Relaxed surfaces of Al3GaP2S3 (P21)

Miller indices refer to the conventional cell with roughly a = 6.5 Å, b = 6.2 Å, c = 9.8 Å, beta = 109.4°. A slab's termination, or an adsorbate's site, needn't be the most stable one. Unless it was free, the lattice is the bulk crystal's, which may come from another functional.

A (100) slab (12 Al, 4 Ga, 8 P and 12 S atoms), relaxed in r2SCAN with the first 14 atoms held:
36
Lattice="6.2162 0 0 0 10.0193 0 0 0 25.4442" pbc="T T F"
Al 6.196 2.04 10.71
S 3.889 2.153 10.678
P 0.784 4.231 11.144
Al 3.148 4.277 11.081
S 3.885 8.577 11.925
Al 6.185 8.693 11.879
S 0.758 0.68 12.234
P 3.885 4.951 13.219
Ga 0.02 5.062 13.21
Ga 3.128 7.143 13.599
P 0.777 7.255 13.59
S 3.867 1.506 14.575
Al 3.077 3.513 14.93
S 0.777 3.628 14.884
P 3.834 2.744 6.801
P 0.746 5.22 7.234
Ga 5.968 3.183 7.465
Ga 2.901 4.624 7.704
S 3.798 9.347 8.29
Al 3.114 1.394 8.612
S 0.765 1.457 8.616
Al 0.074 5.739 9.435
P 3.906 5.814 9.437
S 0.766 7.876 9.885
Al 3.069 8.002 9.857
P 3.902 8.006 15.635
Al 0.058 7.845 15.786
S 0.778 10.009 16.035
Al 3.074 0.176 16.163
Al 0.05 4.42 16.939
S 3.89 4.393 16.915
Al 2.841 6.374 16.875
Al 5.771 1.193 17.484
P 0.718 6.547 17.608
S 3.868 0.483 18.209
S 0.644 2.839 18.356

A (101) slab (18 Al, 6 Ga, 12 P and 18 S atoms), relaxed in r2SCAN with the first 22 atoms held:
54
Lattice="6.2162 0 0 0 13.708 0 0 0 27.2965" pbc="T T F"
Al 6.185 13.253 11.111
S 3.885 13.171 11.205
S 0.777 5.324 11.531
Al 3.077 5.242 11.625
S 3.867 3.294 12.222
Al 3.148 8.958 12.41
P 0.784 8.945 12.488
S 3.889 6.883 13.018
Al 6.196 6.797 13.099
Ga 3.128 12.656 13.348
P 0.777 12.751 13.289
Ga 0.02 10.626 13.949
P 3.885 10.531 14.007
Al 3.088 2.777 14.198
S 0.78 2.691 14.278
P 3.892 0.629 14.809
Al 0.04 0.616 14.886
S 0.758 6.28 15.075
Al 6.185 4.332 15.672
S 3.885 4.25 15.766
S 0.777 10.111 16.092
Al 3.077 10.029 16.186
S 0.687 0.877 6.504
P 0.598 4.353 7.657
S 3.546 12.443 7.752
Al 2.226 0.48 7.985
S 3.804 2.213 8.146
Al 6.09 2.161 8.081
Al 2.725 4.115 8.313
P 0.653 8.019 8.528
Ga 2.773 7.797 9.201
Ga 0.052 5.882 9.294
P 3.876 5.785 9.449
Al 3.032 11.641 9.685
S 0.729 11.53 9.806
S 0.94 1.239 9.968
Al 0.05 9.408 10.285
P 3.894 9.527 10.253
P 0.786 0.047 17.043
Al 3.158 0.166 17.011
S 4.049 8.335 17.329
S 3.837 11.752 17.49
Al 6.14 11.641 17.612
P 0.768 3.789 17.847
Ga 3.161 3.692 18.002
Ga 5.881 1.777 18.095
P 3.761 1.555 18.768
Al 5.834 5.459 18.984
S 0.696 7.361 19.15
Al 2.982 7.413 19.216
Al 5.334 9.094 19.312
S 0.438 10.839 19.545
P 3.706 5.221 19.639
S 3.795 8.697 20.792

A (001) slab (12 Al, 4 Ga, 8 P and 12 S atoms), relaxed in r2SCAN with the first 14 atoms held:
36
Lattice="6.2162 0 0 0 6.6119 0 0 0 31.0531" pbc="T T F"
P 0.777 2.206 12.576
Al 0.04 4.446 12.647
P 3.892 4.402 12.582
Ga 3.128 2.177 12.684
Ga 0.02 1.122 14.519
P 3.885 1.094 14.627
P 0.784 5.509 14.621
Al 3.148 5.465 14.556
S 0.777 2.228 16.426
S 3.889 4.382 16.427
Al 6.196 4.375 16.545
Al 3.077 2.233 16.55
S 3.867 1.235 18.326
S 0.758 5.364 18.332
S 3.586 1.227 6.461
S 0.479 5.403 6.462
Al 5.168 0.047 7.4
Al 2.061 6.584 7.403
S 0.505 1.473 8.572
S 3.614 5.154 8.569
Al 6.214 1.002 10.649
Al 3.116 5.603 10.655
S 3.905 1.137 10.806
S 0.8 5.466 10.798
Al 3.091 2.233 20.108
Al 6.183 4.367 20.107
S 0.782 2.214 20.277
S 3.883 4.385 20.261
P 3.892 1.099 22.056
P 0.77 5.507 22.054
Al 0.054 1.152 22.206
Ga 3.132 5.474 22.232
Al 2.883 2.52 23.622
Ga 5.997 4.084 23.624
P 0.722 2.092 24.256
P 3.843 4.515 24.252

A (10-1) slab (12 Al, 4 Ga, 8 P and 12 S atoms), relaxed in r2SCAN with the first 14 atoms held:
36
Lattice="6.2162 0 0 0 10.015 0 0 0 25.4398" pbc="T T F"
S 3.885 5.686 10.663
Al 6.185 5.806 10.699
Ga 3.128 3.522 11.079
P 0.777 3.615 11.141
Al 6.196 9.167 11.882
S 3.889 9.276 11.928
S 0.758 7.154 12.227
Al 0.04 2.809 13.233
P 3.892 2.885 13.213
P 0.784 0.595 13.587
Al 3.148 0.671 13.566
S 3.867 6.341 14.573
S 0.78 4.219 14.872
Al 3.088 4.328 14.918
P 3.865 5.09 6.78
P 0.749 2.601 7.218
Al 6.005 4.663 7.461
Al 2.909 3.218 7.678
S 3.802 8.509 8.286
S 0.779 6.353 8.596
Al 3.148 6.429 8.586
P 3.898 2.019 9.424
Ga 0.058 2.138 9.422
Al 3.057 9.843 9.853
S 0.762 9.974 9.888
P 3.897 9.843 15.627
Ga 0.036 0.033 15.77
S 0.785 7.849 16.054
Al 3.076 7.65 16.185
Ga 2.821 1.44 16.853
Al 0.029 3.445 16.936
S 3.885 3.461 16.91
Al 5.793 6.662 17.518
P 0.707 1.307 17.603
S 3.875 7.343 18.228
S 0.66 4.997 18.365

A (100) slab (24 Al, 8 Ga, 16 P and 24 S atoms), relaxed in r2SCAN with the first 28 atoms held:
72
Lattice="6.2162 0 0 0 20.0387 0 0 0 26.8091" pbc="T T F"
P 0.784 4.231 11.144
Al 3.148 4.277 11.081
P 0.784 14.25 11.144
Al 3.148 14.297 11.081
S 3.885 8.577 11.925
Al 6.185 8.693 11.879
S 3.885 18.596 11.925
Al 6.185 18.712 11.879
S 0.758 0.68 12.234
S 0.758 10.699 12.234
P 3.885 4.951 13.219
Ga 0.02 5.062 13.21
P 3.885 14.97 13.219
Ga 0.02 15.081 13.21
Ga 3.128 7.143 13.599
P 0.777 7.255 13.59
Ga 3.128 17.163 13.599
P 0.777 17.274 13.59
S 3.867 1.506 14.575
S 3.867 11.526 14.575
Al 3.077 3.513 14.93
S 0.777 3.628 14.884
Al 3.077 13.532 14.93
S 0.777 13.648 14.884
Al 0.04 7.928 15.728
P 3.892 7.975 15.665
Al 0.04 17.947 15.728
P 3.892 17.994 15.665
P 3.826 2.674 6.799
P 0.737 5.173 7.226
Ga 5.955 3.133 7.466
Ga 2.886 4.555 7.684
S 3.77 19.298 8.313
S 3.769 9.386 8.407
Al 3.107 1.326 8.623
S 0.754 1.423 8.629
S 0.758 11.748 8.584
Al 2.678 11.047 9.253
P 3.788 15.67 9.274
Al 0.079 5.71 9.424
P 3.913 5.763 9.405
S 0.767 7.849 9.885
Al 3.075 7.908 9.88
Al 5.929 15.887 9.916
S 0.767 17.865 9.883
Al 3.141 17.851 9.853
Al 6.203 12.045 10.648
Al 6.19 2.029 10.718
S 3.882 2.144 10.663
S 3.891 12.162 10.776
S 0.783 10.062 16.034
S 0.774 0.042 16.147
Al 3.082 0.157 16.092
Al 3.094 10.179 16.161
S 3.875 4.359 16.927
Al 2.821 6.338 16.894
Al 6.183 14.317 16.93
S 3.875 14.375 16.925
Al 0.033 4.374 16.957
P 0.805 16.461 17.405
Al 3.187 16.515 17.385
P 0.68 6.555 17.535
Al 5.787 11.178 17.556
S 3.863 0.763 18.18
Al 6.215 0.86 18.186
S 3.866 10.477 18.225
S 0.661 12.839 18.403
S 0.661 2.927 18.497
Ga 5.994 17.67 19.125
Ga 2.847 19.091 19.343
P 3.845 17.051 19.583
P 0.718 19.551 20.01

A (10-1) slab (24 Al, 8 Ga, 16 P and 24 S atoms), relaxed in r2SCAN with the first 28 atoms held:
72
Lattice="6.2162 0 0 0 20.0299 0 0 0 26.7999" pbc="T T F"
Ga 3.128 3.522 11.079
P 0.777 3.615 11.141
Ga 3.128 13.537 11.079
P 0.777 13.63 11.141
Al 6.196 9.167 11.882
S 3.889 9.276 11.928
Al 6.196 19.182 11.882
S 3.889 19.291 11.928
S 0.758 7.154 12.227
S 0.758 17.169 12.227
Al 0.04 2.809 13.233
P 3.892 2.885 13.213
Al 0.04 12.824 13.233
P 3.892 12.9 13.213
P 0.784 0.595 13.587
Al 3.148 0.671 13.566
P 0.784 10.61 13.587
Al 3.148 10.686 13.566
S 3.867 6.341 14.573
S 3.867 16.356 14.573
S 0.78 4.219 14.872
Al 3.088 4.328 14.918
S 0.78 14.234 14.872
Al 3.088 14.343 14.918
P 3.885 9.881 15.658
Ga 0.02 9.973 15.721
P 3.885 19.896 15.658
Ga 0.02 19.988 15.721
P 3.858 5.156 6.777
P 0.743 2.647 7.209
Al 5.993 4.712 7.459
Al 2.898 3.283 7.661
S 3.774 8.571 8.304
S 3.785 18.492 8.399
S 0.773 6.384 8.609
Al 3.143 6.49 8.597
S 0.764 16.143 8.56
Al 2.696 16.815 9.223
P 3.777 12.187 9.259
P 3.906 2.07 9.394
Ga 0.066 2.167 9.409
Al 3.119 9.998 9.848
S 0.76 9.997 9.879
Ga 5.907 12.013 9.925
S 0.765 20.017 9.887
Al 3.064 19.952 9.874
Al 6.202 15.841 10.62
S 3.881 5.701 10.653
Al 6.181 5.815 10.707
S 3.896 15.702 10.747
Al 3.073 7.681 16.093
S 0.773 7.794 16.147
S 0.788 17.823 16.053
Al 3.094 17.684 16.18
Ga 2.798 1.482 16.874
S 3.868 3.498 16.921
S 3.873 13.508 16.913
Al 6.172 13.573 16.926
Al 0.011 3.497 16.952
Ga 3.175 11.329 17.39
P 0.798 11.426 17.406
P 0.668 1.309 17.54
Al 5.805 16.71 17.577
Al 0.035 7.005 18.203
S 3.881 7.111 18.191
S 3.872 17.382 18.24
S 0.677 15.033 18.401
S 0.666 4.924 18.496
Al 6.006 10.212 19.138
Al 2.885 8.783 19.341
P 3.851 10.848 19.591
P 0.749 8.34 20.023
